Relaxed structures: Ba3Pt on amorphous SiO2

The learned potential PET-MAD made the oxide and the electrode by melting and quenching. DFT then relaxed the atoms toward forces of 0.1 eV/Å.

A periodic stack of oxide and electrode (Ba18O68Pt6Si34), relaxed in r2SCAN:
126
Lattice="10.5 0 0 0 10.5 0 0 0 25.1426" pbc="T T T"
Si 2.36 7.473 0.024
O 4.187 2.028 0.086
O 1.936 5.904 0.127
O 6.553 7.931 0.233
O 8.532 3.408 0.285
O 8.91 9.22 0.307
Si 5.141 8.751 0.391
Si 2.94 2.701 0.828
O 6.664 1.609 0.997
Si 7.91 8.218 1.082
O 1.865 8.38 1.273
Si 7.995 2.418 1.47
O 8.76 6.881 1.532
O 2.127 1.584 1.661
O 9.152 1.336 1.877
O 3.458 3.832 1.868
O 4.865 9.051 1.96
O 7.382 8.777 2.517
O 0.115 9.644 2.687
O 7.566 3.261 2.806
Si 1.619 8.954 2.78
Si 9.855 0.53 3.106
Si 8.88 6.574 3.11
Si 2.083 1.278 3.249
Si 5.889 8.936 3.207
O 2.523 10.207 3.357
Si 3.615 3.823 3.479
O 9.851 5.351 3.703
O 2.002 7.687 3.732
O 0.547 1.439 3.775
O 7.43 6.328 3.808
O 5.175 3.822 3.851
O 2.99 2.391 4.019
O 2.87 5.131 4.065
O 9.652 7.653 4.124
O 6.091 10.283 4.063
Si 6.678 3.338 4.173
O 5.275 7.849 4.202
O 8.761 0.356 4.286
Si 2.462 6.529 4.784
Si 7.274 0.428 4.96
O 6.715 1.951 4.978
Si 10.109 6.342 5.034
O 7.236 4.306 5.337
Si 7.384 5.9 5.394
O 1.077 6.266 5.671
O 3.567 6.951 5.867
Si 5.014 7.852 5.889
O 8.875 6.159 6.104
O 6.264 6.669 6.253
O 7.404 10.447 6.468
Ba 9.867 1.103 7.148
Ba 4.814 0.561 7.335
Ba 7.653 8.405 8.264
Ba 1.463 7.635 8.676
Ba 4.846 5.335 9.78
Ba 8.786 4.644 9.989
Pt 9.557 7.664 10.666
Ba 1.755 2.973 11.071
Pt 2.47 6.1 11.36
Ba 5.945 1.672 11.657
Ba 9.545 0.14 12.031
Ba 2.902 9.143 12.178
Pt 6.844 4.572 12.325
Ba 6.871 7.668 12.468
Pt 9.566 3.241 12.757
Ba 0.024 6.163 13.288
Pt 3.381 1.67 13.417
Ba 4.146 4.908 13.831
Pt 7.063 0.003 14.061
Ba 7.608 3.052 15.049
Ba 1.073 2.245 15.108
Ba 4.438 10.415 15.86
Ba 8.554 9.387 16.234
Ba 1.893 8.152 17.811
O 2.845 0.039 18.192
O 7.918 0.488 19.016
Si 4.811 8.584 19.009
O 3.229 2.541 19.065
O 4.945 4.67 19.096
O 10.083 9.429 19.229
O 5.669 10.049 19.315
O 5.809 2.254 19.37
Si 2.855 0.994 19.454
O 5.769 7.255 19.49
Si 4.539 3.224 19.734
Si 6.488 0.866 19.793
Si 8.675 9.935 19.991
O 1.351 0.92 20.125
Si 5.383 5.851 20.146
O 3.791 8.664 20.404
Si 0.426 10.189 20.488
O 7.708 8.797 20.589
O 3.839 0.698 20.765
O 6.595 5.203 21.083
O 4.071 5.997 21.136
O 9.537 0.213 21.158
O 7.081 1.127 21.321
O 4.197 3.436 21.325
O 1.054 8.991 21.365
Si 4.073 9.779 21.548
Si 6.956 8.634 22.055
O 5.603 9.564 22.116
Si 3.907 4.781 22.21
O 6.406 7.219 22.536
O 8.482 3.025 22.748
Si 6.544 5.622 22.676
Si 7.549 1.693 22.778
O 2.988 9.823 22.795
O 2.442 4.828 22.895
Si 1.488 9.195 22.927
O 8.241 8.872 23.01
O 5.151 4.982 23.271
O 6.155 1.924 23.576
O 7.815 5.287 23.623
O 0.231 9.973 23.633
O 8.416 0.754 23.785
O 1.621 7.845 23.771
O 10.397 4.616 23.91
Si 8.851 4.069 23.958
Si 9.13 9.828 23.952
Si 1.505 4.709 24.229
O 5.328 10.203 24.837
O 1.903 3.312 24.918
Si 5.59 1.302 24.957
O 3.948 7.808 24.977

A periodic stack of oxide and electrode (Ba18O68Pt6Si34), relaxed in r2SCAN:
126
Lattice="10.5 0 0 0 10.5 0 0 0 25.9059" pbc="T T T"
O 3.694 0.24 0.226
O 1.483 5.861 0.33
O 2.828 3.567 0.549
O 5.337 8.746 0.888
Si 6.724 7.961 1.107
O 10.193 7.697 1.16
Si 4.297 9.848 1.411
O 7.922 8.984 1.452
Si 0.623 6.445 1.59
O 10.12 10.259 1.936
O 1.762 1.424 1.992
Si 2.611 2.825 1.979
O 10.193 5.21 2.119
Si 9.407 8.809 2.063
O 3.055 9.037 2.052
O 6.508 6.921 2.331
O 5.105 0.294 2.436
O 10.013 2.503 2.525
Si 0.289 1.053 2.635
O 4.013 2.642 2.743
O 1.535 7.017 2.823
O 1.771 3.859 2.92
Si 0.136 3.929 3.005
O 4.009 6.811 3.241
Si 2.816 7.94 3.211
Si 4.773 1.423 3.536
Si 5.574 7.118 3.642
O 9.288 8.22 3.571
O 6.103 2.11 4.133
O 0.341 0.639 4.192
O 5.617 8.536 4.43
O 3.744 0.801 4.62
O 10.404 4.197 4.56
O 2.728 8.753 4.598
O 7.785 4.16 4.839
O 5.969 6.218 4.928
Si 9.127 7.955 5.166
Si 6.737 2.995 5.366
Ba 3.494 4.793 5.355
Si 9.181 4.714 5.485
O 9.352 6.352 5.531
Si 3.199 10.033 5.546
Si 0.271 0.113 5.727
O 7.697 8.255 5.813
Si 6.101 7.737 5.936
O 10.128 9.079 5.861
O 1.796 0.016 6.231
O 7.653 1.939 6.22
O 5.563 3.533 6.306
O 10.037 1.195 6.662
O 4.229 9.794 6.72
O 9.341 3.901 6.897
Si 8.891 2.229 7.347
Pt 2.075 6.335 7.538
Ba 5.692 0.946 7.957
Ba 6.579 5.192 8.479
Ba 4.145 8.071 8.704
Ba 10.3 8.132 8.741
Ba 0.721 4.236 9.046
Pt 9.041 5.668 10.447
Pt 5.344 10.495 10.985
Ba 7.768 2.534 11.11
Pt 5.003 5.814 11.07
Ba 3.287 2.204 11.617
Ba 7.264 7.961 11.572
Ba 3.084 8.234 12.251
Ba 10.103 5.132 13.536
Ba 10.207 0.336 13.764
Ba 5.662 5.011 13.998
Ba 5.796 0.378 14.15
Pt 8.015 2.764 14.078
Pt 2.712 0.275 14.257
Ba 2.425 2.579 16.29
Ba 2.467 8.493 16.326
Ba 8.102 7.996 16.666
Ba 8.211 2.703 17.017
O 0.257 2.999 18.634
O 2.582 1.969 19.355
O 5.056 0.767 19.685
Si 0.986 1.925 19.727
O 6.176 5.531 19.696
O 8.681 4.088 19.836
O 0.435 0.409 19.851
Si 10.316 4.007 19.933
O 0.17 8.152 19.928
Si 4.008 1.981 20.144
O 4.673 3.435 20.178
O 0.378 5.496 20.29
Si 7.635 5.219 20.425
O 8.513 6.578 20.526
Si 10.116 6.854 20.769
Si 0.297 9.572 20.767
Si 5.377 4.694 20.912
O 0.545 2.934 20.957
Si 4.954 0.131 21.21
O 4.236 9.187 21.359
O 3.857 1.319 21.647
O 9.404 9.583 21.635
O 6.836 4.496 21.693
O 1.609 9.462 21.714
O 4.274 5.333 21.886
O 6.322 0.227 22.063
O 10.238 7.267 22.362
Si 2.979 8.934 22.389
O 2.897 7.364 22.759
Si 9.27 8.501 22.878
O 7.838 7.782 23.121
O 10.45 1.471 23.152
Si 3.93 6.2 23.221
Si 6.428 0.329 23.694
O 5.323 6.891 23.691
O 3.299 9.752 23.737
O 7.894 0.91 24.106
O 9.669 9.464 24.143
Si 9.497 0.605 24.213
O 5.131 1.176 24.198
Si 6.588 7.78 24.162
O 2.414 1.62 24.344
O 6.213 9.347 24.297
Si 0.873 2.102 24.39
O 3.222 5.26 24.355
Si 3.638 0.596 24.569
O 0.993 3.718 24.627
Si 2.136 4.621 25.399
O 10.347 1.311 25.464
O 7.048 7.217 25.61

A periodic stack of oxide and electrode (Ba18O68Pt6Si34), relaxed in r2SCAN:
126
Lattice="10.5 0 0 0 10.5 0 0 0 25.1817" pbc="T T T"
O 2.702 7.006 0.024
O 10.35 2.138 0.132
Si 2.194 5.498 0.219
Si 0.692 9.63 0.396
O 0.596 5.603 0.589
Si 9.991 6.805 0.631
O 0.262 8.185 0.925
O 5.27 8.893 0.957
O 3.037 4.671 1.346
Si 3.296 3.046 1.386
O 0.655 0.158 1.633
Si 0.432 1.763 1.602
O 1.859 2.456 1.838
O 8.844 6.696 1.77
O 4.433 2.479 2.375
Si 5.736 9.39 2.412
O 6.089 0.476 2.486
O 9.823 2.214 2.681
O 7.07 8.533 2.796
Si 8.248 7.471 3.063
Si 5.433 1.68 3.408
O 4.437 9.106 3.372
O 9.497 8.178 3.857
O 7.649 6.303 4.026
O 2.373 0.42 4.15
O 6.421 2.738 4.096
Si 9.777 2.763 4.197
O 9.586 4.39 4.171
O 1.188 6.701 4.506
Si 3.72 10.056 4.491
O 4.819 0.772 4.672
O 3.207 2.883 4.815
O 0.666 2.339 4.876
Si 8.561 5.345 4.984
O 3.617 5.529 5.012
Si 10.431 7.603 5.05
Si 2.117 1.691 5.166
O 8.66 2.182 5.2
Si 2.19 6.09 5.613
Si 7.122 2.744 5.68
O 9.462 6.47 5.833
O 3.389 9.171 5.793
Si 3.374 4.089 5.865
O 7.537 4.473 5.867
O 0.578 8.684 6.051
O 1.817 4.626 6.295
O 2.245 1.39 6.719
Ba 5.551 6.57 6.782
O 2.466 7.087 6.859
Si 2.114 8.79 6.943
O 4.337 4.019 7.111
Ba 4.72 1.347 7.764
Ba 0.119 2.594 7.812
Ba 9.339 7.252 8.563
Pt 6.046 7.345 9.546
Ba 2.916 5.336 9.583
Pt 10.443 4.941 10.152
Ba 2.24 9.636 10.233
Pt 5.164 9.772 10.357
Ba 7.374 4.424 10.528
Ba 7.968 10.479 10.626
Ba 0.23 2.729 12.331
Ba 4.846 1.651 12.509
Ba 5.484 7.461 12.753
Ba 10.152 6.83 12.864
Pt 7.8 2.25 13.075
Pt 7.725 4.838 13.611
Ba 8.128 10.238 14.761
Pt 7.63 7.076 15.048
Ba 5.57 4.211 15.718
Ba 9.41 3.89 16.032
O 8.884 1.325 16.592
Ba 3.509 0.677 17.071
Ba 6.518 7.938 17.859
Si 8.908 1.27 18.168
O 9.82 2.609 18.582
Si 6.272 2.655 18.599
O 9.827 10.48 18.71
O 4.67 9.837 18.804
O 7.475 1.416 18.929
O 10.169 7.698 18.891
O 0.245 5.024 19.118
Ba 3.751 4.692 19.584
Si 9.863 9.155 19.615
Si 10.119 3.626 19.758
Si 0.202 6.486 19.847
O 8.307 8.962 20.063
O 5.731 2.956 20.327
O 1.7 6.912 20.372
Si 4.556 9.829 20.383
O 8.821 4.011 20.676
O 0.736 3.007 20.779
O 0.505 9.215 20.793
O 3.195 9.063 20.862
O 5.854 8.995 20.988
O 4.486 0.772 21.165
O 9.779 6.346 21.18
Si 1.832 8.335 21.226
Si 7.404 9.192 21.384
Si 5.12 2.198 21.607
Si 9.113 5.043 21.912
O 7.696 0.156 21.988
O 4.03 3.247 22.297
Si 0.43 2.873 22.379
O 7.916 8.118 22.45
O 9.927 1.664 22.716
O 10.226 4.282 22.835
O 7.825 5.528 22.762
O 1.833 7.973 22.809
O 6.085 1.959 22.885
O 1.768 2.466 23.156
Si 6.992 0.724 23.339
Si 3.076 3.277 23.626
Si 7.854 6.965 23.551
O 4.271 8.396 23.725
O 2.54 4.772 23.974
O 6.224 9.988 24.004
Si 2.735 8.219 24.143
Si 9.634 1.172 24.229
O 8.045 1.245 24.434
O 9.222 6.914 24.401
O 10.15 10.153 24.445
O 6.57 7.321 24.47
Si 5.607 8.635 24.593
O 2.167 9.529 24.913
O 3.658 2.64 25.008

A periodic stack of oxide and electrode (Ba18O68Pt6Si34), relaxed in r2SCAN:
126
Lattice="10.5 0 0 0 10.5 0 0 0 24.9278" pbc="T T T"
Si 1.066 2.368 0.025
O 2.995 8.826 0.227
Si 7.035 4.157 0.33
O 5.739 5.129 0.306
O 10.255 3.033 0.714
O 8.376 4.927 0.825
Si 4.256 5.519 0.822
O 2.318 2.398 1.023
O 7.587 8.842 1.081
O 6.811 2.953 1.394
Si 9.711 4.328 1.503
O 0.393 5.435 1.526
O 4.18 6.935 1.62
Si 3.128 8.166 1.725
O 3.796 4.397 1.881
O 4.6 1.9 2.217
Si 3.319 2.891 2.176
O 1.685 7.618 2.236
O 9.507 7.466 2.427
Si 8.53 8.756 2.387
O 9.477 10.062 2.421
Si 0.418 6.689 2.548
Si 6.069 2.377 2.712
O 3.624 9.27 2.794
O 9.394 4.034 3.084
O 0.522 1.464 3.297
O 6.961 1.186 3.378
O 2.622 2.945 3.642
Si 10.2 0.139 3.733
O 7.57 8.814 3.694
O 5.834 3.47 3.911
O 0.504 5.951 4.038
O 6.916 6.259 4.013
Si 1.408 2.239 4.423
Si 10.065 4.636 4.431
Si 3.991 9.37 4.376
O 0.589 9.55 4.49
Si 6.682 7.796 4.56
O 5.149 8.249 4.666
O 4.444 0.347 4.81
O 9.117 0.587 4.867
Si 7.603 1.075 4.88
O 0.499 3.466 5.099
O 2.783 8.972 5.376
O 7.653 2.579 5.521
Si 6.19 3.321 5.5
O 8.95 5.162 5.481
Si 7.467 5.807 5.515
O 1.75 1.167 5.576
O 6.711 0.211 5.925
Si 1.425 9.909 5.944
Ba 2.617 6.338 5.997
O 7.308 7.372 6.062
O 6.388 4.782 6.166
Si 5.138 0.711 6.27
O 5.152 2.367 6.284
O 4.635 10.495 7.567
Ba 10.347 1.971 7.7
Ba 6.605 9.011 8.743
Ba 2.68 9.619 9.308
Ba 4.021 5.463 9.895
Ba 10.134 6.119 9.952
Ba 7.192 2.354 11.14
Pt 4.6 8.214 11.137
Pt 6.837 9.721 11.857
Ba 0.818 2.984 12.572
Ba 6.94 6.702 12.676
Pt 9.942 5.81 12.963
Ba 9.7 9.544 13.231
Ba 2.344 6.733 13.456
Ba 4.446 10.31 13.474
Pt 8.333 3.741 13.726
Pt 7.349 1.185 13.843
Pt 9.827 1.777 14.966
Ba 5.448 3.603 15.017
Ba 9.253 4.994 16.259
Ba 7.826 0.396 16.714
Ba 1.805 1.386 16.712
Ba 5.059 7.145 16.794
O 6.598 4.936 17.182
Si 3.167 4.596 17.78
O 1.804 3.537 18.382
O 4.559 3.69 18.401
Si 6.074 4.224 18.519
O 7.057 2.917 18.869
O 9.64 3.371 18.932
Si 0.619 4.014 19.4
O 0.449 5.578 19.484
O 8.761 1.045 19.749
Si 8.409 2.659 19.715
O 6.171 5.326 19.775
Ba 2.104 7.303 19.836
O 8.137 7.109 19.93
O 10.194 9.208 19.913
Si 6.929 6.342 20.748
Si 9.175 8.097 20.661
Si 9.42 10.471 20.757
O 0.824 3.224 20.852
O 8.129 3.074 21.249
O 6.003 7.537 21.396
O 8.356 9.359 21.362
O 10.062 7.265 21.745
O 10.184 0.648 22.031
O 7.566 5.549 22.006
O 1.822 5.159 22.204
Si 0.789 3.892 22.305
Si 8.212 4.137 22.461
O 4.316 9.395 22.613
Si 5.668 8.41 22.713
O 9.79 4.329 22.771
O 2.615 7.478 22.815
Si 10.244 7.608 23.329
O 0.48 9.052 23.405
Si 10.338 0.027 23.55
O 1.417 3.074 23.545
Si 2.093 6.089 23.483
O 6.77 9.273 23.469
Si 3.598 8.409 23.715
O 7.38 3.621 23.758
O 4.961 7.485 23.886
O 8.811 7.719 24.043
O 0.647 6.51 24.084
O 8.905 10.385 24.28
O 0.784 0.843 24.538
Si 7.997 9.064 24.461
O 3.118 5.519 24.572

A periodic stack of oxide and electrode (Ba18O68Pt6Si34), relaxed in r2SCAN:
126
Lattice="10.5 0 0 0 10.5 0 0 0 25.4368" pbc="T T T"
O 6.91 4.561 0.037
Si 1.883 6.117 0.287
O 2.412 1.832 0.508
O 8.459 10.168 0.472
Si 1.504 3.198 0.602
O 5.553 8.367 0.589
O 2.139 4.645 0.923
O 1.914 9.756 0.93
O 1.369 7.172 1.417
Si 6.783 5.297 1.463
O 5.282 5.928 1.568
O 7.989 6.408 1.745
O 0.382 2.995 1.767
Si 5.027 7.511 1.846
Si 8.654 0.035 2.013
Si 2.051 8.53 1.98
O 7.711 1.36 2.259
O 3.569 8.06 2.259
O 10.202 0.331 2.402
O 7.219 4.471 2.838
O 8.178 9.308 3.029
O 9.91 5.064 3.094
Si 0.156 3.653 3.231
Si 8.389 5.646 3.18
O 5.921 7.742 3.184
O 5.843 10.336 3.191
Si 6.626 1.245 3.449
O 1.36 9.084 3.374
Si 0.728 0.071 3.631
Si 6.69 9.053 3.693
O 1.917 1.17 3.86
O 5.451 2.264 3.88
O 1.614 3.769 3.98
O 9.76 2.672 4.191
O 8.176 6.412 4.553
O 7.547 1.071 4.794
Si 2.081 2.483 4.865
O 10.313 0.205 5.021
O 6.741 8.916 5.313
Si 4.957 1.947 5.429
Si 10.058 1.788 5.532
O 3.531 2.689 5.525
O 4.889 0.378 5.809
Ba 9.424 8.193 5.922
O 1.006 2.272 6.075
Ba 6.053 6.157 6.071
Si 7.4 1.467 6.376
O 6.168 2.571 6.392
O 8.929 1.959 6.684
Si 5.764 9.631 6.651
O 7.047 0.152 7.237
Ba 9.633 5.681 9.764
Ba 6.896 8.463 10.09
Pt 1.298 3.745 10.569
Ba 3.31 6.28 10.713
Ba 9.69 1.464 10.892
Ba 3.087 1.464 11.4
Pt 8.471 6.568 12.432
Ba 6.54 3.889 12.502
Pt 5.76 6.858 12.632
Ba 0.528 4.434 13.384
Ba 0.183 8.85 13.395
Pt 0.773 1.362 13.656
Ba 6.252 9.558 13.944
Ba 3.932 6.165 15.036
Pt 5.91 3.529 15.488
Ba 8.02 6.063 15.48
Ba 3.148 1.845 15.797
Ba 8.973 1.579 16.029
Pt 8.641 9.003 15.98
Ba 0.705 8.485 17.537
Si 1.269 4.496 17.702
Ba 5.768 4.325 18.269
O 2.351 3.28 18.411
O 1.997 6.015 18.384
O 10.302 4.253 18.546
O 8.023 5.683 18.486
Ba 7.543 8.393 18.825
O 3.107 0.842 19.422
Si 9.009 4.806 19.405
O 3.067 8.326 19.518
Si 0.023 0.547 19.592
Si 2.335 2.315 19.741
Si 2.64 6.702 19.732
O 9.868 7.821 19.696
O 7.959 3.685 20.13
O 0.836 1.925 20.159
O 3.896 5.715 20.207
O 1.122 9.879 20.233
Si 2.724 9.871 20.154
O 9.225 0.4 20.666
O 9.636 5.452 20.751
O 3.072 3.22 20.916
O 1.508 6.659 20.875
Si 10.38 6.891 20.879
O 5.553 3.855 21.167
Si 4.03 4.472 21.301
Si 7.116 3.417 21.509
O 3.511 9.999 21.562
O 7.37 1.848 21.88
Si 8.793 1.043 22.068
O 10.042 7.33 22.406
O 9.941 2.075 22.608
O 3.708 5.173 22.739
O 7.458 4.272 22.833
O 3.067 7.875 22.973
Si 3.467 9.461 23.075
O 8.68 10.443 23.252
Si 3.835 6.563 23.573
O 5.403 6.95 23.718
O 4.938 9.541 23.757
Si 10.018 6.898 23.949
O 2.474 10.405 23.941
Si 10.196 2.313 24.177
O 7.364 8.512 24.154
Si 8.057 4.412 24.327
O 8.903 5.784 24.313
Si 5.817 8.353 24.429
O 0.878 3.352 24.543
O 0.886 6.215 24.472
Si 8.648 9.417 24.495
O 8.849 3.039 24.739
O 9.843 8.342 24.692
O 0.233 0.914 24.894
O 3.331 6.479 25.11
Si 1.77 0.46 25.29

A periodic stack of oxide and electrode (Ba18O68Pt6Si34), relaxed in r2SCAN:
126
Lattice="10.5 0 0 0 10.5 0 0 0 23.9349" pbc="T T T"
Si 6.73 4.907 0.204
Si 3.934 5.874 0.15
O 9.019 2.725 0.259
O 3.017 4.54 0.366
O 5.606 9.588 0.425
O 8.152 9.819 0.564
Si 4.312 0.055 0.693
O 5.388 5.573 0.798
O 0.756 5.639 0.95
Si 0.456 7.232 0.939
O 0.95 2.94 1.089
O 9.343 7.343 1.09
O 3.099 9.57 1.121
O 3.382 6.929 1.228
Si 1.684 4.373 1.301
O 7.837 5.078 1.375
Si 9.964 2.417 1.529
O 9.912 0.817 1.893
O 4.351 1.166 1.884
Si 2.94 8.255 2.018
Si 8.508 10.459 2.015
Si 8.479 6.388 2.071
O 1.298 8.017 2.147
O 7.383 1.046 2.444
O 9.395 3.298 2.758
O 7.221 7.184 2.753
O 2.04 4.407 2.892
O 5.759 3.042 3.156
O 9.571 6.075 3.223
O 8.606 9.355 3.236
Si 4.517 1.875 3.337
O 3.827 8.32 3.37
Ba 4.601 5.519 3.641
Si 6.848 1.858 3.743
Si 7.551 8.283 3.944
O 3.126 2.377 4.006
O 5.531 1.052 4.349
Si 1.961 3.526 4.3
Si 9.393 3.231 4.386
O 6.201 9.006 4.402
O 8.118 2.219 4.706
O 0.49 2.881 4.667
Si 9.431 6.138 4.848
Si 4.673 8.493 4.897
Ba 1.26 9.042 4.892
O 8.339 7.375 5.095
O 8.939 4.601 5.162
O 2.449 4.567 5.41
O 5.069 7.045 5.504
O 0.294 6.465 5.58
O 3.713 9.425 5.743
Si 2.064 6.231 5.954
Ba 6.213 6.3 7.81
Ba 2.968 8.752 8.347
Ba 7.197 0.064 9.103
Pt 5.646 8.247 10.061
Pt 1.678 8.724 11.265
Ba 0.061 0.941 11.356
Ba 9.303 7.366 11.352
Ba 3.811 6.382 11.607
Ba 4.218 0.13 11.957
Pt 7.64 0.153 12.235
Ba 6.76 3.477 12.594
Pt 1.545 1.116 14.075
Ba 1.231 4.21 14.15
Ba 6.623 8.114 14.171
Ba 1.395 8.47 14.272
Pt 9.287 6.391 14.529
Pt 4.864 5.355 14.652
Ba 8.97 0.619 15.197
Ba 3.866 1.494 15.989
Ba 7.415 4.576 16.23
Ba 4.252 6.912 17.171
O 7.282 0.616 17.477
Si 6.395 9.564 17.505
Ba 9.308 7.428 17.815
O 9.547 1.693 18.167
O 6.813 6.32 18.21
O 1.963 1.784 18.445
Si 8.004 1.355 18.707
O 4.59 2.396 18.767
O 7.213 2.785 18.927
Si 0.406 1.848 19.046
O 1.471 5.627 19.102
O 6.207 9.444 19.241
Si 3.198 2.015 19.53
Si 5.796 3.085 19.666
Si 6.612 5.974 19.743
O 0.263 3.315 19.788
O 5.598 4.67 19.789
O 8.573 8.432 19.927
O 8.005 0.54 20.095
O 0.418 0.637 20.105
Si 1.481 4.312 20.163
O 3.316 7.103 20.191
O 2.78 3.361 20.338
Si 7.46 9.468 20.319
O 8.051 5.55 20.421
Si 1.79 6.627 20.401
O 3.499 0.769 20.491
O 5.839 7.072 20.703
O 0.87 7.879 20.793
O 5.638 2.456 21.158
Si 4.417 7.465 21.344
O 1.563 5.356 21.439
Si 0.399 0.429 21.699
O 8.071 2.708 21.781
O 4.129 9.008 21.751
Si 8.592 5.71 21.935
Si 3.391 10.451 21.881
O 7.034 9.351 21.956
Si 10.447 8.178 22.121
O 9.92 9.716 22.124
O 9.279 7.111 22.209
O 1.818 10.355 22.191
O 0.069 1.892 22.322
Si 6.624 2.416 22.435
O 9.662 4.54 22.36
Si 9.403 2.965 22.64
O 4.081 6.498 22.62
O 7.272 5.712 22.867
O 3.973 0.731 23.185
O 6.685 1.054 23.222
Si 6.915 9.989 23.437
O 0.862 7.907 23.459
O 6.263 3.469 23.61

A periodic stack of oxide and electrode (Ba18O68Pt6Si34), relaxed in r2SCAN:
126
Lattice="10.5 0 0 0 10.5 0 0 0 26.0142" pbc="T T T"
O 7.035 7.271 0.143
O 2.288 7.152 0.397
O 5.488 5.097 0.53
Si 3.495 8.186 0.692
Si 5.155 3.578 0.973
O 9.279 3.621 1.03
Si 6.033 6.493 1.144
O 6.607 2.868 1.182
Si 0.18 4.444 1.204
O 7.552 9.631 1.213
O 1.491 3.519 1.434
O 4.75 7.434 1.396
O 3.037 9.312 1.75
Si 8.079 2.92 1.875
O 2.615 1.329 2.219
O 8.555 1.406 2.155
O 4.116 3.544 2.239
Si 2.606 2.923 2.443
O -0.001 5.388 2.507
O 6.872 6.144 2.5
Si 8.058 10.413 2.516
Si 2.674 10.37 2.898
O 9.241 9.553 3.175
O 7.861 3.754 3.255
O 6.888 0.057 3.64
O 1.266 9.975 3.572
Si 7.415 5.234 3.725
O 2.148 3.255 3.956
Si 10.323 6.006 3.97
O 0.263 7.555 3.958
Si 0.001 9.139 4.074
O 3.756 10.431 4.102
O 8.742 5.902 4.411
O 4.697 7.336 4.472
O 6.166 5.064 4.774
O 0.816 5.283 5.039
Si 2.054 4.221 5.241
Si 4.832 5.875 5.22
Si 6.812 10.48 5.247
O 3.492 5.021 5.309
O 10.197 9.412 5.647
Si 3.944 0.198 5.691
O 6.563 8.911 5.713
O 5.498 0.778 5.82
Si 5.142 8.128 5.861
O 8.142 0.542 5.978
O 2.842 1.08 6.392
O 4.045 9.192 6.386
O 0.183 1.371 6.487
Si 9.642 0.149 6.604
O 1.807 3.435 6.607
O 5.204 6.668 6.672
Si 1.607 1.885 7.304
Ba 10.402 7.423 7.837
O 9.419 10.026 8.062
Ba 6.42 5.006 8.566
Ba 6.752 0.062 8.757
Ba 0.035 0.001 10.44
Ba 2.225 4.382 10.359
Pt 0.795 7.358 10.709
Ba 4.016 8.028 11.022
Pt 5.484 5.189 11.307
Ba 8.077 7.224 11.512
Pt 6.615 10.124 11.663
Ba 7.391 2.76 12.354
Ba 3.771 0.986 13.041
Ba 1.113 7.108 13.866
Pt 3.925 8.47 14.054
Ba 5.086 5.529 14.389
Ba 6.928 9.793 14.811
Pt 5.646 2.285 15.104
Ba 3.095 9.437 16.871
Ba 3.368 2.683 17.209
Ba 7.781 2.962 17.269
Pt 5.723 0.484 17.399
Si 9.959 8.732 18.291
O 8.127 5.175 18.45
Ba 6.861 7.719 18.561
O 10.023 7.015 18.756
O 2.752 0.269 19.219
Si 9.282 5.719 19.38
Ba 2.06 6.865 19.408
O 1.045 2.312 19.486
O 0.096 4.732 19.661
O 9.35 9.165 19.926
Si 1.799 1.026 20.216
Ba 5.12 0.428 20.396
Si 0.181 3.322 20.43
O 9.172 2.768 20.569
O 8.677 6.07 20.854
O 0.672 0.235 21.078
O 2.83 1.81 21.289
O 6.686 2.495 21.32
Si 9.774 9.907 21.27
O 8.55 0.46 21.654
Si 8.259 2.023 21.665
O 6.686 7.511 21.722
Si 5.015 7.84 21.702
O 1.878 6.717 21.769
O 0.84 3.34 21.92
O 3.22 4.429 21.977
Si 7.737 6.351 22.126
Si 2.417 3.068 22.264
O 6.899 5.01 22.52
Si 2.935 5.942 22.636
O 9.922 8.987 22.585
Si 6.706 3.444 22.721
O 4.406 6.635 22.662
O 4.906 9.176 22.761
O 8.157 2.749 23.14
O 8.672 6.792 23.371
O 5.411 3.094 23.576
O 2.777 2.592 23.768
Si 9.638 8.012 23.837
O 2.454 5.699 24.194
O 4.519 0.71 24.261
Si 4.922 9.65 24.303
Si 4.249 2.278 24.366
O 0.53 7.5 24.452
O 6.413 9.539 24.898
O 8.894 8.801 25.057
Si 1.441 6.421 25.221
O 3.918 8.851 25.29
Si 7.488 8.803 25.835
O 4.322 2.772 25.882
O 0.446 5.339 25.915
